Relaxed point defects in BiTa7O19 (P-6c2)

Each is one defect in a periodic cell, named by the atoms that it adds and removes. Nearby atoms may have rearranged, and its site needn't be the most stable one. Unless it was free, the lattice is the bulk crystal's, which may come from another functional.

One interstitial As atom (AsBi6O114Ta42, charge -3), loosely relaxed in r2SCAN:
163
Lattice="9.3392 5.392 0 0 10.784 0 0 0 20.0554" pbc="T T T"
Ta 6.285 3.686 0.009
Bi 5.845 10.955 0.068
O 1.597 3.856 1.16
O 5.219 4.924 1.163
O 2.572 7.412 1.186
O 8.803 7.491 1.152
O 4.709 9.146 1.237
O 8.36 10.258 1.191
O 5.72 12.988 1.247
O 7.864 14.639 1.186
O 2.003 9.986 1.334
O 3.135 5.379 2.726
O 6.203 10.797 2.697
O 0.02 10.775 2.758
O 1.57 1.789 3.085
O 3.878 3.106 3.111
Ta 1.982 3.734 3.101
Ta 5.135 5.269 3.147
O 0.781 5.824 3.105
O 7.011 5.887 3.083
Ta 2.239 7.181 3.134
Ta 8.507 7.194 3.114
O 7.021 8.556 3.105
Ta 8.212 10.621 3.117
O 3.891 11.233 3.104
O 7.784 12.568 3.124
Ta 8.227 14.51 3.114
O 4.726 7.189 3.166
O 0.74 8.447 3.176
Ta 5.108 9.131 3.174
Ta 2.02 10.61 3.169
Ta 5.368 12.614 3.166
O 0.009 3.587 3.412
O 6.243 3.621 3.434
O 3.121 8.954 3.478
O 2.079 4.042 5.024
O 4.796 5.162 5.041
O 2.484 6.928 5.049
O 8.695 6.966 5.026
O 7.911 10.556 5.037
O 8.302 14.852 5.035
O 5.211 9.474 5.064
O 1.67 10.552 5.067
O 5.587 12.361 5.055
O 3.132 8.995 6.708
O 9.33 8.999 6.702
O 6.226 14.373 6.712
Ta 1.98 3.765 6.883
Ta 5.112 5.242 6.906
Ta 2.253 7.207 6.901
Ta 8.491 7.194 6.89
Ta 5.128 9.117 6.924
Ta 2.003 10.65 6.92
Ta 8.224 10.671 6.898
Ta 5.345 12.589 6.925
Ta 8.217 14.548 6.887
O 1.546 1.813 6.961
O 3.877 3.144 6.968
O 7.016 5.832 6.953
O 0.782 5.855 6.964
O 4.698 7.183 6.966
O 0.777 8.529 6.968
O 6.992 8.487 6.975
O 3.865 11.284 6.984
O 7.818 12.599 6.966
O 0.006 0.005 7.394
O 3.113 5.398 7.38
O 6.227 10.788 7.363
O 1.613 3.854 8.897
O 5.198 4.889 8.904
O 2.545 7.463 8.905
O 8.737 7.458 8.903
O 4.745 9.248 8.905
O 2.092 10.276 8.913
O 8.309 10.267 8.892
O 5.624 12.859 8.906
O 7.847 14.64 8.902
Ta 6.23 3.603 10.04
Bi 3.11 5.41 10.02
Bi 9.325 5.399 10.022
Ta 9.327 9.002 10.019
Ta 3.126 9.014 10.066
Bi 6.193 10.782 10.099
O 1.023 4.885 11.15
O 0.587 2.066 11.153
O 4.609 3.856 11.16
O 7.252 4.892 11.161
O 3.717 7.458 11.171
O 1.481 9.24 11.155
O 7.694 9.252 11.158
O 4.152 10.267 11.177
O 6.815 12.854 11.16
O 3.095 5.389 12.691
O 9.332 5.414 12.685
O 6.226 10.783 12.714
Ta 0.929 1.795 13.131
O 2.379 3.102 13.081
O 5.439 5.873 13.101
O 1.538 7.199 13.074
O 7.691 7.209 13.082
O 2.362 11.239 13.102
O 8.568 11.268 13.071
O 4.711 12.587 13.116
O 8.562 13.924 13.08
Ta 4.248 3.739 13.167
Ta 1.097 5.264 13.151
Ta 7.342 5.275 13.171
Ta 3.954 7.189 13.175
O 5.414 8.576 13.192
Ta 1.104 9.138 13.153
Ta 7.356 9.131 13.182
Ta 7.073 12.597 13.174
O 0.013 3.589 13.313
Ta 4.266 10.609 13.309
O 6.236 3.623 13.363
O 3.095 8.983 13.375
O 0.596 1.592 14.984
O 4.142 4.053 15.022
O 1.391 5.175 15.018
O 7.666 5.192 15.027
O 3.688 6.907 15.025
O 1.018 9.414 15.018
O 7.329 9.485 15.025
O 6.927 12.373 15.032
O 4.43 10.665 15.126
O 6.236 14.374 16.641
O 5.581 8.254 16.709
O 3.191 8.978 16.73
O 9.32 9.045 16.661
O 2.223 11.146 16.826
Ta 0.825 1.827 16.877
O 2.367 3.033 16.945
Ta 4.249 3.731 16.928
Ta 1.071 5.313 16.916
Ta 4.001 7.133 16.907
O 7.88 7.132 16.928
O 1.556 7.23 16.898
Ta 7.302 9.035 16.92
Ta 1.178 9.178 16.921
O 4.722 12.613 16.916
Ta 7.059 12.585 16.95
Ta 7.4 5.166 16.953
O 5.441 5.754 16.99
O 8.613 11.412 17.033
O 8.535 14.036 16.965
Ta 4.169 10.677 17.191
O 3.066 5.354 17.31
O 6.223 10.755 17.25
O 0.032 10.792 17.477
O 4.68 9.498 18.718
O 0.534 2.158 18.846
O 7.739 9.213 18.84
O 4.629 3.889 18.909
O 1.022 4.915 18.91
O 7.239 4.928 18.923
O 3.625 7.294 18.891
O 1.511 9.131 18.915
O 6.768 12.92 18.907
As 3.309 11.687 19.579
Ta 3.207 8.981 20.008
Ta 9.269 9.056 20.029
Bi 0.39 10.926 19.996
Bi 3.108 5.385 20.052

One interstitial As atom (AsBi6O114Ta42, charge -1), loosely relaxed in r2SCAN:
163
Lattice="9.3392 5.392 0 0 10.784 0 0 0 20.0554" pbc="T T T"
Ta 6.22 3.609 0.014
Ta 3.206 8.875 0.006
Bi 0.306 10.704 0.019
Ta 9.292 9.139 0.084
O 4.763 9.195 1.142
O 8.248 10.412 1.149
O 5.555 12.831 1.128
O 5.168 4.869 1.174
O 2.542 7.366 1.181
O 8.72 7.613 1.163
O 2.133 10.047 1.218
O 7.744 14.523 1.198
O 1.53 4.141 1.31
O 0.009 10.786 2.606
O 6.186 10.802 2.677
O 3.129 5.412 2.846
O 3.787 2.978 3.043
O 1.482 1.771 3.088
Ta 5.145 5.356 3.141
O 7.082 5.829 3.088
O 4.883 7.236 3.075
Ta 8.547 7.23 3.105
O 0.728 8.584 3.124
O 7.056 8.629 3.119
O 3.871 11.164 3.105
Ta 5.351 12.596 3.13
Ta 8.139 14.573 3.127
Ta 2.016 3.712 3.177
O 0.641 5.971 3.163
Ta 2.116 7.175 3.151
Ta 5.093 9.175 3.161
Ta 1.984 10.566 3.167
Ta 8.146 10.629 3.194
O 7.68 12.607 3.156
O 0.02 3.646 3.418
O 6.143 3.628 3.384
O 3.115 8.906 3.393
O 4.819 5.198 5.029
O 2.45 6.962 5.033
O 8.688 6.979 5.018
O 5.19 9.453 5.045
O 1.666 10.535 5.038
O 5.523 12.356 5.031
O 8.268 14.856 5.033
O 2.083 4.068 5.054
O 7.857 10.575 5.07
O 6.212 3.593 6.705
O 3.113 8.987 6.698
O 9.332 8.998 6.702
O 1.556 1.795 6.948
Ta 1.987 3.734 6.921
Ta 5.109 5.258 6.906
Ta 2.239 7.197 6.9
Ta 8.47 7.197 6.887
Ta 5.107 9.131 6.922
Ta 1.993 10.637 6.923
Ta 8.224 10.659 6.939
Ta 5.348 12.583 6.909
Ta 8.207 14.536 6.898
O 3.867 3.115 6.98
O 0.759 5.872 6.98
O 6.996 5.852 6.962
O 4.681 7.194 6.972
O 0.762 8.527 6.961
O 6.985 8.508 6.974
O 3.872 11.247 6.978
O 7.787 12.593 6.967
O 3.108 5.393 7.371
O 9.332 5.397 7.37
O 6.219 10.787 7.385
O 1.617 3.844 8.902
O 5.191 4.875 8.905
O 2.516 7.455 8.9
O 8.744 7.454 8.896
O 4.727 9.24 8.903
O 2.077 10.264 8.899
O 8.3 10.271 8.916
O 5.63 12.848 8.91
O 7.838 14.641 8.899
Bi 3.118 5.379 10.028
Bi 9.312 5.39 10.034
Ta 3.107 8.979 10.028
Ta 9.326 8.972 10.042
Ta 6.225 14.376 10.041
Bi 6.225 10.792 10.057
O 0.58 2.055 11.167
O 4.599 3.842 11.166
O 1.029 4.858 11.16
O 7.262 4.866 11.173
O 3.711 7.448 11.156
O 1.483 9.232 11.152
O 7.716 9.23 11.174
O 4.138 10.26 11.165
O 6.813 12.84 11.17
O 3.121 5.39 12.689
O 0.006 10.768 12.699
O 6.22 10.776 12.689
O 2.339 3.134 13.104
Ta 1.121 5.23 13.148
O 5.476 5.857 13.097
O 1.515 7.169 13.054
Ta 4.011 7.184 13.139
O 7.783 7.183 13.123
O 5.466 8.511 13.087
Ta 1.107 9.082 13.137
O 8.557 11.227 13.11
O 2.362 11.265 13.102
O 4.67 12.576 13.117
O 8.552 13.899 13.089
Ta 0.867 1.787 13.164
Ta 4.233 3.729 13.167
Ta 7.36 5.234 13.187
Ta 7.355 9.128 13.184
Ta 4.221 10.628 13.155
Ta 7.077 12.569 13.178
O 0.005 3.589 13.384
O 3.109 8.97 13.36
O 6.227 14.375 13.368
O 0.633 1.544 15.019
O 4.163 4.048 15.034
O 1.459 5.2 15.014
O 3.777 6.939 15.018
O 1.023 9.358 15.013
O 7.226 9.44 15.049
O 4.583 10.523 15.017
O 7.667 5.131 15.053
O 6.895 12.353 15.057
O 9.29 9.033 16.623
O 3.176 8.948 16.693
O 2.291 11.095 16.739
O 6.224 14.319 16.699
Ta 0.844 1.816 16.906
O 2.272 3.209 16.862
Ta 4.242 3.701 16.924
Ta 1.159 5.221 16.9
O 5.474 5.821 16.939
Ta 3.974 7.134 16.9
Ta 7.313 9.074 16.942
Ta 1.203 9.181 16.904
Ta 4.224 10.63 16.89
Ta 7.213 12.585 16.938
Ta 7.363 5.191 16.966
O 1.646 7.187 16.951
O 7.792 7.159 16.957
O 5.474 8.46 17.008
O 8.682 11.366 16.991
O 4.46 12.563 16.988
O 8.599 14 16.99
O 6.232 10.814 17.304
O 3.134 5.358 17.395
O 0.034 0.021 17.463
O 0.32 2.348 18.773
O 4.592 3.827 18.904
O 7.17 4.826 18.896
O 1.046 4.922 18.927
O 3.77 7.382 18.934
O 1.574 9.158 18.914
O 7.685 9.374 18.904
O 4.118 10.242 18.894
O 6.818 12.83 18.91
As 2.049 1.786 19.459
Bi 3.1 5.337 20.042
Bi 6.201 10.845 20.029

One interstitial As atom (AsBi6O114Ta42, charge +1), loosely relaxed in r2SCAN:
163
Lattice="9.3392 5.392 0 0 10.784 0 0 0 20.0554" pbc="T T T"
Bi 3.226 5.095 0.039
Ta 3.112 8.922 0.003
Ta 9.263 8.96 0.004
Bi 0.112 10.808 -0.002
As 3.433 2.46 0.874
O 5.369 12.887 1.01
O 5.311 4.937 1.128
O 4.72 9.252 1.131
O 7.864 14.585 1.15
O 8.736 7.414 1.172
O 2.5 7.497 1.183
O 8.315 10.226 1.164
O 2.05 10.25 1.18
O 1.475 3.743 1.252
O 6.179 10.785 2.614
O 3.724 2.98 2.698
O 3.113 5.383 2.7
O 0.015 10.722 2.74
Ta 5.146 5.369 3.101
O 0.746 5.722 3.106
O 7.034 5.856 3.105
Ta 2.13 7.188 3.1
O 4.766 7.242 3.063
O 0.587 8.308 3.097
O 7.016 8.601 3.094
Ta 5.049 9.167 3.14
Ta 8.126 10.542 3.147
Ta 2.03 10.71 3.145
O 3.912 11.23 3.12
O 7.609 12.549 3.076
O 1.477 1.826 3.185
Ta 1.868 3.842 3.234
Ta 8.514 7.163 3.165
Ta 5.444 12.554 3.181
Ta 8.156 14.513 3.157
O 6.131 3.606 3.284
O 3.044 8.973 3.336
O 9.284 8.967 3.512
O 4.82 5.147 4.976
O 8.667 6.905 5.044
O 2.455 6.957 4.984
O 5.167 9.465 5.01
O 1.668 10.521 5.009
O 7.849 10.603 5.029
O 5.476 12.406 5.021
O 8.232 14.803 5.021
O 2.191 4.006 5.058
O 0.004 3.588 6.631
O 3.107 8.967 6.678
O 6.203 14.359 6.695
Ta 5.115 5.259 6.881
O 0.766 5.848 6.944
Ta 2.248 7.17 6.867
O 4.683 7.189 6.917
Ta 8.459 7.19 6.917
O 0.767 8.52 6.931
Ta 5.091 9.141 6.903
Ta 1.969 10.601 6.893
Ta 8.222 10.633 6.914
Ta 8.205 14.5 6.92
O 1.55 1.77 6.96
O 3.845 3.069 7.018
Ta 1.98 3.699 6.967
O 6.983 5.856 6.966
O 6.99 8.525 6.951
O 3.874 11.21 6.954
Ta 5.321 12.577 6.968
O 7.798 12.573 6.979
O 3.117 5.377 7.331
O 6.216 10.784 7.358
O 9.32 16.158 7.363
O 1.618 3.847 8.904
O 5.192 4.87 8.877
O 2.531 7.45 8.874
O 8.765 7.462 8.892
O 4.731 9.233 8.886
O 8.315 10.245 8.887
O 2.073 10.25 8.888
O 5.609 12.84 8.915
O 7.838 14.621 8.892
Ta 6.226 3.61 10.027
Ta 3.111 8.973 10.021
Bi 0.028 10.79 10.038
Bi 3.121 5.424 10.05
Ta 9.334 8.991 10.053
Bi 6.212 10.774 10.068
O 0.593 2.056 11.166
O 4.608 3.872 11.161
O 1.032 4.87 11.171
O 7.259 4.878 11.156
O 3.696 7.451 11.165
O 1.499 9.244 11.166
O 7.707 9.235 11.163
O 4.155 10.257 11.156
O 6.807 12.855 11.163
O 3.115 5.394 12.694
O 0.004 10.785 12.693
O 6.232 10.789 12.68
O 2.339 3.142 13.112
Ta 4.24 3.723 13.136
Ta 7.338 5.253 13.136
O 5.466 5.877 13.098
O 1.556 7.186 13.119
O 7.766 7.193 13.101
O 5.453 8.532 13.118
O 2.356 11.263 13.102
O 8.586 11.255 13.095
O 4.651 12.583 13.093
Ta 7.118 12.584 13.148
O 8.581 13.907 13.089
Ta 0.876 1.795 13.165
Ta 1.128 5.236 13.18
Ta 3.975 7.191 13.179
Ta 1.125 9.12 13.16
Ta 7.344 9.119 13.155
Ta 4.237 10.637 13.157
O 0 3.591 13.368
O 3.118 8.996 13.364
O 6.237 14.38 13.373
O 0.668 1.574 15.048
O 4.172 4.091 15.007
O 7.71 5.175 15.009
O 3.743 6.98 15.047
O 1.049 9.426 15.043
O 7.277 9.468 15.033
O 4.568 10.578 15.035
O 6.898 12.341 15.036
O 1.42 5.155 15.063
O 0.028 3.57 16.734
O 3.107 9.008 16.699
O 6.291 14.413 16.658
Ta 0.933 1.793 16.923
Ta 4.293 3.763 16.868
Ta 7.372 5.311 16.862
O 5.487 5.901 16.919
Ta 3.999 7.215 16.94
O 7.757 7.221 16.949
O 5.456 8.587 16.948
Ta 1.108 9.069 16.917
Ta 7.38 9.168 16.899
Ta 4.254 10.632 16.916
Ta 7.092 12.586 16.91
O 2.381 3.168 16.983
Ta 1.158 5.206 16.958
O 1.557 7.159 17.013
O 8.559 11.185 17.001
O 2.434 11.339 16.983
O 4.746 12.608 16.962
O 8.604 13.846 16.98
O 0.036 10.78 17.326
O 3.151 5.398 17.381
O 6.238 10.801 17.441
O 4.776 3.952 18.805
O 0.615 2.01 18.938
O 1.034 4.753 18.938
O 7.329 4.93 18.878
O 3.75 7.538 18.89
O 7.653 9.183 18.941
O 1.516 9.281 18.906
O 4.149 10.313 18.937
O 6.875 12.884 18.942
Ta 6.373 3.684 19.973
Bi 6.162 10.722 19.96

One interstitial As atom (AsBi6O114Ta42, charge +3), loosely relaxed in r2SCAN:
163
Lattice="9.3392 5.392 0 0 10.784 0 0 0 20.0554" pbc="T T T"
Ta 3.105 8.972 0.015
O 1.667 3.789 1.089
O 2.531 7.451 1.149
O 4.723 9.231 1.142
O 5.511 12.891 1.11
O 7.835 14.61 1.143
O 5.176 4.863 1.152
O 8.797 7.456 1.168
O 8.363 10.221 1.15
O 2.086 10.264 1.158
O 6.23 10.732 2.629
O 3.137 5.403 2.717
O 0.057 10.735 2.734
O 1.594 1.852 3.047
Ta 1.882 3.874 2.99
O 3.95 11.287 3.049
Ta 5.556 12.56 2.988
Ta 5.15 5.289 3.125
O 0.798 5.719 3.074
O 7.03 5.868 3.062
Ta 2.212 7.194 3.124
O 4.753 7.206 3.083
Ta 8.504 7.155 3.134
O 0.654 8.307 3.062
O 7.043 8.561 3.108
Ta 5.089 9.114 3.127
Ta 8.174 10.537 3.124
Ta 2.078 10.729 3.115
O 7.678 12.526 3.08
Ta 8.238 14.513 3.122
O 3.88 3.125 3.329
O 3.079 8.987 3.318
O 6.245 14.387 3.284
O 0.004 3.569 3.434
As 3.404 2.312 5.012
O 2.164 3.831 5.012
O 4.875 5.183 5.011
O 8.736 6.918 5.012
O 2.459 6.96 5.01
O 5.152 9.47 5.011
O 1.749 10.561 5.012
O 7.875 10.58 5.012
O 5.346 12.52 5.012
O 8.274 14.782 5.013
O 0.002 3.568 6.59
O 3.884 3.129 6.694
O 3.076 8.991 6.705
O 6.249 14.387 6.738
Ta 5.15 5.286 6.899
O 0.802 5.718 6.946
Ta 2.223 7.192 6.896
O 4.738 7.206 6.936
Ta 8.499 7.156 6.892
O 7.039 8.563 6.916
Ta 5.087 9.114 6.894
Ta 8.175 10.537 6.9
Ta 2.077 10.733 6.911
O 7.68 12.523 6.944
Ta 8.246 14.506 6.905
O 1.595 1.854 6.976
Ta 1.88 3.876 7.034
O 7.021 5.879 6.963
O 0.658 8.303 6.961
O 3.95 11.29 6.973
Ta 5.557 12.562 7.035
O 3.138 5.402 7.308
O 0.055 10.736 7.287
O 6.23 10.733 7.394
O 1.668 3.79 8.934
O 5.178 4.864 8.871
O 2.531 7.453 8.873
O 8.798 7.457 8.855
O 4.722 9.233 8.88
O 8.366 10.225 8.873
O 2.086 10.268 8.866
O 5.512 12.89 8.913
O 7.836 14.61 8.879
Ta 3.104 8.97 10.007
Ta 6.24 3.644 10.054
Ta 9.316 8.974 10.06
Bi 0.032 10.785 10.078
Bi 3.146 5.415 10.156
Bi 6.184 10.742 10.162
O 6.781 12.866 11.148
O 0.569 2.034 11.165
O 4.608 3.899 11.184
O 1.024 4.856 11.167
O 7.252 4.906 11.156
O 3.699 7.451 11.17
O 7.685 9.216 11.151
O 1.498 9.258 11.154
O 4.157 10.246 11.157
O 6.219 10.787 12.648
O 3.103 5.399 12.693
O 9.334 5.389 12.682
O 2.346 3.103 13.105
O 5.48 5.905 13.112
O 1.489 7.194 13.091
O 7.775 7.2 13.125
O 5.45 8.551 13.126
O 2.347 11.244 13.107
O 8.541 11.243 13.098
O 4.667 12.574 13.109
O 8.541 13.926 13.093
Ta 0.867 1.791 13.168
Ta 4.211 3.71 13.172
Ta 1.094 5.268 13.165
Ta 7.344 5.253 13.172
Ta 4.006 7.194 13.174
Ta 1.108 9.119 13.161
Ta 7.354 9.13 13.175
Ta 4.219 10.622 13.168
Ta 7.072 12.599 13.159
O 0.004 3.597 13.363
O 6.209 3.614 13.371
O 3.103 8.977 13.368
O 0.629 1.554 15.039
O 4.137 4.073 15.04
O 1.421 5.168 15.04
O 7.676 5.162 15.039
O 3.726 6.951 15.04
O 1.025 9.433 15.039
O 7.26 9.48 15.038
O 4.562 10.553 15.039
O 6.855 12.359 15.039
O 0.008 3.598 16.715
O 6.207 3.617 16.708
O 3.103 8.974 16.71
Ta 0.865 1.791 16.911
Ta 4.207 3.706 16.907
Ta 1.093 5.272 16.915
Ta 7.346 5.252 16.907
Ta 4.014 7.193 16.905
Ta 1.109 9.121 16.917
Ta 7.359 9.133 16.901
Ta 4.22 10.618 16.909
Ta 7.069 12.601 16.917
O 2.348 3.097 16.978
O 5.488 5.914 16.967
O 1.48 7.196 16.99
O 7.782 7.201 16.953
O 5.452 8.556 16.952
O 2.345 11.24 16.97
O 8.537 11.24 16.979
O 4.669 12.571 16.969
O 8.538 13.93 16.985
O 3.104 5.4 17.383
O 9.335 5.389 17.398
O 6.219 10.788 17.43
O 0.571 2.035 18.913
O 4.608 3.901 18.894
O 1.024 4.858 18.911
O 7.252 4.908 18.924
O 3.701 7.451 18.909
O 7.687 9.219 18.925
O 1.5 9.259 18.924
O 4.156 10.247 18.921
O 6.782 12.866 18.931
Bi 3.146 5.415 19.925
Bi 6.187 10.742 19.915
Ta 6.24 3.645 20.023
Ta 9.317 8.973 20.018
Bi 0.031 10.783 20.008

One interstitial As atom (AsBi6O114Ta42, charge +5), loosely relaxed in r2SCAN:
163
Lattice="9.3392 5.392 0 0 10.784 0 0 0 20.0554" pbc="T T T"
Ta 6.2 3.758 0.002
Bi 3.237 5.515 0.053
As 7.135 8.599 0.964
O 5.434 8.84 0.972
O 1.553 3.727 1.088
O 5.266 5.052 1.15
O 8.341 7.348 1.062
O 8.236 10.008 1.116
O 2.231 10.16 1.128
O 5.523 12.965 1.09
O 7.835 14.63 1.12
O 2.689 7.501 1.164
O 0.025 10.751 2.576
O 3.144 5.345 2.692
O 6.259 10.799 2.657
O 7.078 8.531 2.843
O 0.707 5.927 2.914
O 3.959 11.061 3.023
O 1.45 1.717 3.059
O 3.759 2.859 3.085
Ta 2.047 3.67 3.119
Ta 2.198 7.153 3.124
O 4.824 7.265 3.146
O 0.803 8.583 3.065
Ta 1.977 10.512 3.131
O 7.762 12.613 3.078
Ta 8.163 14.555 3.146
Ta 5.201 5.418 3.177
O 7.124 5.823 3.174
Ta 8.242 10.679 3.198
Ta 5.379 12.584 3.153
O 0.031 3.59 3.305
O 6.158 3.622 3.277
Ta 8.684 7.125 3.27
Ta 5.064 9.249 3.253
O 3.145 8.914 3.37
O 2.044 3.999 4.977
O 4.792 5.143 4.993
O 2.432 6.911 4.967
O 5.375 9.391 5.025
O 1.705 10.566 4.987
O 7.972 10.553 5.016
O 5.575 12.327 4.996
O 8.319 14.825 5
O 8.691 6.965 5.082
O 3.159 8.986 6.57
O 9.304 8.966 6.715
O 6.246 14.328 6.654
O 3.91 3.135 6.929
Ta 1.977 3.694 6.886
Ta 5.09 5.166 6.888
O 7.003 5.767 6.949
O 0.817 5.87 6.938
O 4.609 7.145 6.928
Ta 2.319 7.195 6.883
O 0.832 8.569 6.933
Ta 2.001 10.614 6.908
Ta 5.353 12.55 6.911
Ta 8.236 14.547 6.907
O 1.634 1.776 6.95
Ta 8.402 7.187 7.014
Ta 5.104 9.094 6.989
Ta 8.31 10.714 6.957
O 3.907 11.213 6.969
O 7.873 12.601 6.966
O 6.9 8.363 7.053
O 3.106 5.348 7.341
O 6.274 10.754 7.32
O 0.011 0.009 7.385
O 1.618 3.83 8.879
O 5.191 4.847 8.885
O 8.734 7.434 8.937
O 2.559 7.452 8.867
O 4.745 9.203 8.9
O 2.11 10.227 8.878
O 8.338 10.28 8.897
O 5.661 12.838 8.873
O 7.858 14.636 8.895
Ta 0.039 3.596 10.042
Bi 3.151 5.381 10.011
Ta 3.11 8.966 10.035
Bi 6.254 10.8 10.035
Ta 6.232 14.368 10.023
Bi 9.336 16.142 10.024
O 0.622 2.066 11.173
O 4.635 3.865 11.178
O 1.027 4.872 11.177
O 7.284 4.86 11.17
O 3.697 7.442 11.176
O 1.466 9.195 11.154
O 7.716 9.233 11.154
O 4.14 10.258 11.154
O 6.814 12.828 11.155
O 3.12 5.398 12.737
O 0.026 10.775 12.741
O 6.218 10.772 12.66
Ta 0.952 1.783 13.119
O 2.346 3.206 13.107
Ta 7.325 5.315 13.118
O 5.421 5.842 13.128
O 7.673 7.209 13.053
Ta 1.06 9.007 13.089
Ta 7.364 9.145 13.107
Ta 4.24 10.63 13.12
O 8.532 11.157 13.132
O 2.453 11.387 13.078
O 4.74 12.594 13.121
Ta 7.061 12.56 13.14
O 8.592 13.789 13.066
Ta 4.289 3.77 13.174
Ta 1.134 5.157 13.157
O 1.557 7.12 13.174
Ta 3.957 7.219 13.164
O 5.433 8.566 13.157
O 9.334 8.928 13.33
O 3.069 9.015 13.333
O 6.28 14.398 13.401
O 7.715 5.203 15.009
O 1.048 9.465 14.984
O 6.827 12.321 15.045
O 0.683 1.694 15.067
O 4.137 4.032 15.068
O 1.292 5.028 15.101
O 3.753 7.022 15.065
O 7.381 9.378 15.101
O 4.518 10.537 15.059
O 6.16 3.672 16.704
Ta 7.399 5.235 16.85
Ta 1.121 9.205 16.804
Ta 0.821 1.78 16.914
Ta 4.139 3.649 16.921
Ta 1.095 5.407 16.907
Ta 4.127 7.161 16.903
O 7.95 7.245 16.917
O 1.339 7.251 16.874
O 3.102 8.922 16.885
Ta 7.396 9.203 16.914
Ta 4.248 10.558 16.89
Ta 7.026 12.658 16.871
O 8.492 14.007 16.905
O 2.349 3.004 17.008
O 5.645 6.067 16.965
O 5.465 8.674 16.989
O 2.291 11.13 16.953
O 8.464 11.184 16.979
O 4.695 12.534 17.016
O 3.123 5.42 17.266
O 0.046 3.655 17.398
O 0.008 10.78 17.455
O 6.227 10.819 17.518
O 4.61 3.97 18.886
O 7.276 4.967 18.93
O 3.75 7.372 18.911
O 1.344 9.072 18.948
O 6.783 12.99 18.895
O 1.125 5.178 19.007
O 4.075 10.329 19.041
O 0.809 1.942 19.079
O 7.548 8.844 19.247
Ta 0.294 3.637 19.732
Ta 2.951 8.955 19.884
Bi 5.992 11.201 19.887
Bi 9.268 16.06 20.013
